Relaxed surfaces of CaB5O7F3 (Cmc21)

Miller indices refer to the conventional cell with roughly a = 9.8 Å, b = 8.2 Å, c = 7.7 Å. A slab's termination, or an adsorbate's site, needn't be the most stable one. Unless it was free, the lattice is the bulk crystal's, which may come from another functional.

A (010) slab (30 B, 6 Ca, 18 F and 42 O atoms), relaxed in r2SCAN:
96
Lattice="7.9473 0 0 0 9.8951 0 0 0 28.1177" pbc="T T F"
F 0.81 1.358 7.507
F 0.81 8.538 7.507
F 3.906 4.948 8.04
B 0.683 1.341 8.857
B 0.683 8.554 8.857
B 3.093 4.948 9.141
O 2.202 3.808 9.205
O 2.202 6.087 9.205
O 0.046 0 9.297
O 7.79 2.457 9.315
O 7.79 7.438 9.315
O 2 1.428 9.52
O 2 8.467 9.52
B 2.637 2.621 9.694
B 2.637 7.275 9.694
Ca 0.116 4.948 9.82
B 6.599 2.358 9.95
B 6.599 7.537 9.95
Ca 3.882 0 10.133
B 6.953 0 10.344
O 6.075 1.138 10.266
O 5.988 3.539 10.267
O 5.988 6.356 10.267
O 6.075 8.758 10.266
O 3.818 2.531 10.379
O 4.015 4.948 10.392
O 3.818 7.365 10.379
B 4.641 3.639 10.797
B 4.641 6.256 10.797
F 7.619 0 11.632
F 0.829 3.652 11.693
F 0.829 6.244 11.693
F 4.691 3.642 12.231
F 4.691 6.253 12.231
F 3.888 0 12.318
B 0.668 3.616 13.102
B 0.668 6.279 13.102
O 7.745 2.523 13.443
O 7.745 7.372 13.443
B 3.043 0 13.482
O 2.187 1.145 13.462
O 0.017 4.948 13.477
O 2.187 8.75 13.462
O 1.964 3.516 13.739
O 1.964 6.379 13.739
Ca 0.023 0 13.916
B 2.615 2.338 13.961
B 2.615 7.557 13.961
B 6.589 2.609 14.157
Ca 3.996 4.948 14.202
B 6.589 7.286 14.157
O 5.937 1.431 14.379
O 5.937 8.464 14.379
O 3.991 0 14.641
B 7.016 4.948 14.635
O 3.771 2.425 14.675
O 6.161 3.803 14.656
O 6.161 6.092 14.656
O 3.771 7.47 14.675
B 4.642 1.331 15.016
B 4.642 8.564 15.016
F 7.862 4.948 15.799
F 0.718 1.305 15.887
F 0.718 8.59 15.887
F 4.802 1.296 16.425
F 4.802 8.599 16.425
F 3.646 4.948 16.485
B 0.668 1.309 17.32
B 0.668 8.586 17.32
O 0.041 0 17.725
O 7.791 2.417 17.739
O 7.791 7.478 17.739
B 2.979 4.948 17.774
O 2.014 1.408 17.85
O 2.101 3.81 17.852
O 2.101 6.085 17.852
O 2.014 8.487 17.85
Ca 7.855 4.948 17.985
B 2.625 2.589 18.167
B 2.625 7.306 18.167
Ca 4.089 0 18.298
B 6.611 2.327 18.424
B 6.611 7.568 18.424
O 5.974 3.519 18.598
O 5.974 6.376 18.598
O 3.817 2.49 18.802
O 4.02 4.948 18.821
O 3.817 7.405 18.802
O 6.175 1.14 18.913
O 6.175 8.755 18.913
B 7.067 0 18.977
B 4.657 3.606 19.26
B 4.657 6.289 19.26
F 7.88 0 20.077
F 4.783 3.59 20.61
F 4.783 6.305 20.61
